Relaxed structures: CoGa2

Films of CoGa2 with (001) faces were cut to different thicknesses. Each has the bulk's composition, and bare surfaces. The in-plane lattice was held at the bulk's, and all atoms relaxed.

CoGa2 (Cmcm), relaxed in PBEsol:
{"group": "Cmcm", "cell": {"a": 3.705, "b": 12.551, "c": 10.333}, "sites": [["Co", "4c", 0, 0.1447, 0.75], ["Co", "8f", 0, 0.3554, 0.6294], ["Ga", "4c", 0, 0.0442, 0.25], ["Ga", "4c", 0, 0.2406, 0.25], ["Ga", "8f", 0, 0.1787, 0.5178], ["Ga", "8f", 0, 0.4442, 0.1069]]}

CoGa2 (Cmcm), relaxed in r2SCAN+rVV10:
{"group": "Cmcm", "cell": {"a": 3.708, "b": 12.521, "c": 10.317}, "sites": [["Co", "4c", 0, 0.1455, 0.75], ["Co", "8f", 0, 0.3556, 0.6294], ["Ga", "4c", 0, 0.0436, 0.25], ["Ga", "4c", 0, 0.2402, 0.25], ["Ga", "8f", 0, 0.1789, 0.5178], ["Ga", "8f", 0, 0.444, 0.1068]]}

The (001) surface of CoGa2 (Cmcm), 6.9 Å film, relaxed in r2SCAN:
12
Lattice="6.5536 -0.0035 0 -1.0527 3.5658 0 0 0 18.1664" pbc="T T F"
Ga 0.677 0.2 6.523
Ga 3.128 0.923 6.501
Co 3.939 3.101 6.791
Co 1.434 2.362 7.518
Ga 5.556 1.64 7.827
Ga 3.423 2.949 9.039
Ga 2.078 0.613 9.128
Ga -0.055 1.922 10.339
Co 4.067 1.201 10.649
Co 1.562 0.461 11.375
Ga 4.824 3.363 11.643
Ga 2.373 2.639 11.665

The (001) surface of CoGa2 (Cmcm), 6.9 Å film, relaxed in PBEsol:
12
Lattice="6.543 0 0 -1.0491 3.5536 0 0 0 18.1664" pbc="T T F"
Ga 0.702 0.207 6.486
Ga 3.165 0.934 6.494
Co 3.963 3.102 6.81
Co 1.468 2.365 7.495
Ga 5.585 1.649 7.821
Ga 2.06 0.608 9.111
Ga 3.434 2.945 9.055
Ga -0.091 1.905 10.346
Co 4.026 1.189 10.671
Co 1.531 0.452 11.357
Ga 2.329 2.619 11.672
Ga 4.792 3.347 11.681

The (001) surface of CoGa2 (Cmcm), 6.9 Å film, relaxed in r2SCAN+rVV10:
12
Lattice="6.5299 -0.0052 0 -1.0499 3.5562 0 0 0 18.1664" pbc="T T F"
Ga 0.661 0.195 6.532
Ga 3.104 0.916 6.502
Co 3.912 3.088 6.793
Co 1.416 2.351 7.53
Ga 5.519 1.629 7.846
Ga 3.407 2.939 9.039
Ga 2.073 0.612 9.127
Ga -0.039 1.921 10.32
Co 4.064 1.2 10.636
Co 1.568 0.463 11.373
Ga 4.819 3.356 11.635
Ga 2.377 2.635 11.665

The (001) surface of CoGa2 (Cmcm), 12.1 Å film, relaxed in r2SCAN:
21
Lattice="6.5536 -0.0035 0 -1.0527 3.5658 0 0 0 23.3328" pbc="T T F"
Ga 2.948 0.87 6.575
Ga 0.539 0.159 6.691
Co 3.8 3.06 6.706
Co 1.259 2.31 7.663
Ga 5.356 1.581 7.903
Ga 3.357 2.929 8.959
Ga 2.143 0.633 9.258
Ga 0.094 1.966 10.174
Co 4.261 1.258 10.434
Co 1.698 0.501 11.666
Ga 2.556 2.693 11.666
Ga 4.93 3.394 11.666
Co 4.261 1.258 12.898
Ga 0.094 1.966 13.159
Ga 2.143 0.633 14.075
Ga 3.357 2.929 14.374
Ga 5.356 1.581 15.43
Co 1.259 2.31 15.67
Ga 0.539 0.159 16.642
Co 3.8 3.06 16.627
Ga 2.948 0.87 16.758

The (001) surface of CoGa2 (Cmcm), 12.1 Å film, relaxed in PBEsol:
21
Lattice="6.543 0 0 -1.0491 3.5536 0 0 0 23.3328" pbc="T T F"
Ga 2.964 0.875 6.576
Ga 0.549 0.162 6.691
Co 3.808 3.056 6.717
Co 1.269 2.306 7.663
Ga 5.352 1.58 7.919
Ga 3.351 2.921 8.968
Ga 2.128 0.628 9.257
Ga 0.087 1.957 10.186
Co 4.243 1.253 10.435
Co 1.679 0.496 11.666
Ga 2.538 2.681 11.666
Ga 4.907 3.38 11.666
Co 4.243 1.253 12.898
Ga 0.087 1.957 13.147
Ga 2.128 0.628 14.076
Ga 3.351 2.921 14.365
Ga 5.352 1.58 15.414
Co 1.269 2.306 15.67
Ga 0.549 0.162 16.642
Co 3.808 3.056 16.616
Ga 2.964 0.875 16.756

The (001) surface of CoGa2 (Cmcm), 12.1 Å film, relaxed in r2SCAN+rVV10:
21
Lattice="6.5299 -0.0052 0 -1.0499 3.5562 0 0 0 23.3328" pbc="T T F"
Ga 2.938 0.867 6.585
Ga 0.535 0.158 6.7
Co 3.785 3.05 6.717
Co 1.254 2.303 7.676
Ga 5.336 1.575 7.923
Ga 3.344 2.92 8.968
Ga 2.134 0.63 9.263
Ga 0.095 1.961 10.181
Co 4.245 1.253 10.439
Co 1.694 0.5 11.666
Ga 2.546 2.685 11.666
Ga 4.912 3.383 11.666
Co 4.245 1.253 12.894
Ga 0.095 1.961 13.152
Ga 2.134 0.63 14.07
Ga 3.344 2.92 14.365
Ga 5.336 1.575 15.41
Co 1.254 2.303 15.657
Ga 0.535 0.158 16.633
Co 3.785 3.05 16.616
Ga 2.938 0.867 16.748

The (001) surface of CoGa2 (Cmcm), 17.2 Å film, relaxed in r2SCAN:
30
Lattice="6.5536 -0.0035 0 -1.0527 3.5658 0 0 0 28.4992" pbc="T T F"
Ga 3.085 0.911 6.552
Ga 0.672 0.198 6.675
Co 3.933 3.099 6.718
Co 1.4 2.352 7.628
Ga 5.489 1.62 7.899
Ga 3.475 2.964 8.97
Ga 2.248 0.664 9.231
Ga 0.195 1.996 10.179
Co 4.351 1.285 10.457
Co 1.783 0.526 11.617
Ga 2.639 2.718 11.693
Ga 5.01 3.417 11.688
Co 4.315 1.274 12.943
Ga 0.159 1.985 13.143
Ga 2.167 0.64 14.036
Ga 3.334 2.923 14.463
Ga 5.342 1.577 15.356
Co 1.186 2.288 15.556
Ga 0.491 0.145 16.811
Ga 2.861 0.845 16.806
Co 3.718 3.036 16.882
Co 1.15 2.278 18.042
Ga 5.306 1.566 18.32
Ga 3.253 2.899 19.268
Ga 2.026 0.598 19.529
Ga 0.012 1.942 20.6
Co 4.101 1.211 20.871
Co 1.568 0.463 21.781
Ga 4.829 3.364 21.824
Ga 2.416 2.652 21.947

The (001) surface of CoGa2 (Cmcm), 17.2 Å film, relaxed in PBEsol:
30
Lattice="6.543 0 0 -1.0491 3.5536 0 0 0 28.4992" pbc="T T F"
Ga 3.111 0.918 6.562
Ga 0.691 0.204 6.678
Co 3.949 3.098 6.739
Co 1.42 2.351 7.631
Ga 5.495 1.622 7.924
Ga 3.477 2.958 8.989
Ga 2.237 0.66 9.235
Ga 0.192 1.988 10.203
Co 4.338 1.281 10.467
Co 1.77 0.523 11.619
Ga 2.628 2.708 11.699
Ga 4.993 3.406 11.705
Co 4.307 1.272 12.948
Ga 0.159 1.979 13.148
Ga 2.162 0.638 14.036
Ga 3.332 2.915 14.463
Ga 5.335 1.575 15.351
Co 1.187 2.282 15.551
Ga 0.501 0.148 16.794
Ga 2.865 0.846 16.8
Co 3.724 3.031 16.88
Co 1.156 2.273 18.033
Ga 5.302 1.565 18.296
Ga 3.257 2.893 19.264
Ga 2.017 0.595 19.511
Ga -0.001 1.931 20.576
Co 4.073 1.203 20.868
Co 1.545 0.456 21.76
Ga 4.803 3.35 21.821
Ga 2.383 2.635 21.937

The (001) surface of CoGa2 (Cmcm), 17.2 Å film, relaxed in r2SCAN+rVV10:
30
Lattice="6.5299 -0.0052 0 -1.0499 3.5562 0 0 0 28.4992" pbc="T T F"
Ga 3.069 0.906 6.573
Ga 0.663 0.196 6.697
Co 3.911 3.088 6.74
Co 1.389 2.343 7.653
Ga 5.463 1.613 7.931
Ga 3.458 2.954 8.99
Ga 2.234 0.66 9.247
Ga 0.193 1.99 10.195
Co 4.333 1.279 10.47
Co 1.776 0.524 11.627
Ga 2.628 2.709 11.702
Ga 4.989 3.406 11.699
Co 4.298 1.269 12.947
Ga 0.158 1.98 13.147
Ga 2.157 0.637 14.04
Ga 3.323 2.914 14.46
Ga 5.322 1.571 15.352
Co 1.182 2.282 15.552
Ga 0.491 0.145 16.8
Ga 2.852 0.842 16.797
Co 3.704 3.027 16.872
Co 1.147 2.272 18.029
Ga 5.287 1.561 18.304
Ga 3.246 2.891 19.252
Ga 2.022 0.597 19.509
Ga 0.017 1.938 20.568
Co 4.091 1.208 20.846
Co 1.569 0.463 21.759
Ga 4.817 3.355 21.802
Ga 2.411 2.645 21.926

The (001) surface of CoGa2 (Cmcm), 22.4 Å film, relaxed in r2SCAN:
39
Lattice="6.5536 -0.0035 0 -1.0527 3.5658 0 0 0 33.6656" pbc="T T F"
Ga 3.006 0.887 6.547
Ga 0.594 0.175 6.673
Co 3.855 3.076 6.708
Co 1.322 2.328 7.625
Ga 5.41 1.597 7.896
Ga 3.398 2.941 8.959
Ga 2.173 0.642 9.228
Ga 0.124 1.975 10.175
Co 4.282 1.264 10.44
Co 1.716 0.507 11.62
Ga 2.572 2.698 11.682
Ga 4.944 3.398 11.682
Co 4.251 1.255 12.921
Ga 0.101 1.968 13.144
Ga 2.117 0.625 14.046
Ga 3.293 2.91 14.44
Ga 5.297 1.564 15.354
Co 1.153 2.279 15.576
Ga 0.468 0.138 16.833
Ga 2.834 0.837 16.833
Co 3.691 3.028 16.833
Co 1.153 2.279 18.089
Ga 5.297 1.564 18.311
Ga 3.293 2.91 19.225
Ga 2.117 0.625 19.62
Ga 0.101 1.968 20.521
Co 4.251 1.255 20.745
Co 1.716 0.507 22.046
Ga 2.572 2.698 21.984
Ga 4.944 3.398 21.983
Co 4.282 1.264 23.225
Ga 0.124 1.975 23.49
Ga 2.173 0.642 24.438
Ga 3.398 2.941 24.706
Ga 5.41 1.597 25.769
Co 1.322 2.328 26.04
Ga 0.594 0.175 26.992
Co 3.855 3.076 26.958
Ga 3.006 0.887 27.118

The (001) surface of CoGa2 (Cmcm), 22.4 Å film, relaxed in PBEsol:
39
Lattice="6.543 0 0 -1.0491 3.5536 0 0 0 33.6656" pbc="T T F"
Ga 3.029 0.894 6.564
Ga 0.61 0.18 6.685
Co 3.869 3.074 6.735
Co 1.339 2.327 7.634
Ga 5.413 1.598 7.929
Ga 3.396 2.934 8.983
Ga 2.158 0.637 9.239
Ga 0.117 1.966 10.208
Co 4.266 1.26 10.455
Co 1.7 0.502 11.629
Ga 2.558 2.687 11.694
Ga 4.924 3.385 11.706
Co 4.237 1.251 12.931
Ga 0.095 1.96 13.159
Ga 2.107 0.622 14.054
Ga 3.287 2.902 14.445
Ga 5.285 1.56 15.361
Co 1.149 2.271 15.579
Ga 0.471 0.139 16.833
Ga 2.832 0.836 16.833
Co 3.691 3.021 16.833
Co 1.149 2.271 18.086
Ga 5.285 1.56 18.304
Ga 3.287 2.902 19.22
Ga 2.107 0.622 19.611
Ga 0.095 1.96 20.507
Co 4.237 1.251 20.735
Co 1.7 0.502 22.036
Ga 2.558 2.687 21.972
Ga 4.924 3.385 21.96
Co 4.266 1.26 23.211
Ga 0.117 1.966 23.458
Ga 2.158 0.637 24.427
Ga 3.396 2.934 24.682
Ga 5.413 1.598 25.737
Co 1.339 2.327 26.032
Co 3.869 3.074 26.931
Ga 0.61 0.18 26.981
Ga 3.029 0.894 27.102

The (001) surface of CoGa2 (Cmcm), 22.4 Å film, relaxed in r2SCAN+rVV10:
39
Lattice="6.5299 -0.0052 0 -1.0499 3.5562 0 0 0 33.6656" pbc="T T F"
Ga 2.994 0.884 6.577
Ga 0.589 0.174 6.704
Co 3.837 3.066 6.739
Co 1.314 2.321 7.659
Ga 5.388 1.591 7.937
Ga 3.384 2.932 8.989
Ga 2.163 0.638 9.253
Ga 0.124 1.97 10.202
Co 4.266 1.26 10.464
Co 1.712 0.506 11.64
Ga 2.563 2.69 11.701
Ga 4.926 3.387 11.703
Co 4.236 1.251 12.935
Ga 0.102 1.963 13.159
Ga 2.109 0.623 14.059
Ga 3.282 2.902 14.447
Ga 5.278 1.558 15.36
Co 1.149 2.272 15.581
Ga 0.467 0.138 16.833
Ga 2.825 0.834 16.833
Co 3.676 3.018 16.833
Co 1.149 2.272 18.084
Ga 5.278 1.558 18.306
Ga 3.282 2.902 19.218
Ga 2.109 0.623 19.607
Ga 0.102 1.963 20.507
Co 4.236 1.251 20.73
Co 1.712 0.506 22.026
Ga 2.563 2.69 21.965
Ga 4.926 3.387 21.962
Co 4.266 1.26 23.202
Ga 0.124 1.97 23.464
Ga 2.163 0.638 24.412
Ga 3.384 2.932 24.677
Ga 5.388 1.591 25.729
Co 1.314 2.321 26.007
Co 3.837 3.066 26.927
Ga 0.589 0.174 26.961
Ga 2.994 0.884 27.088
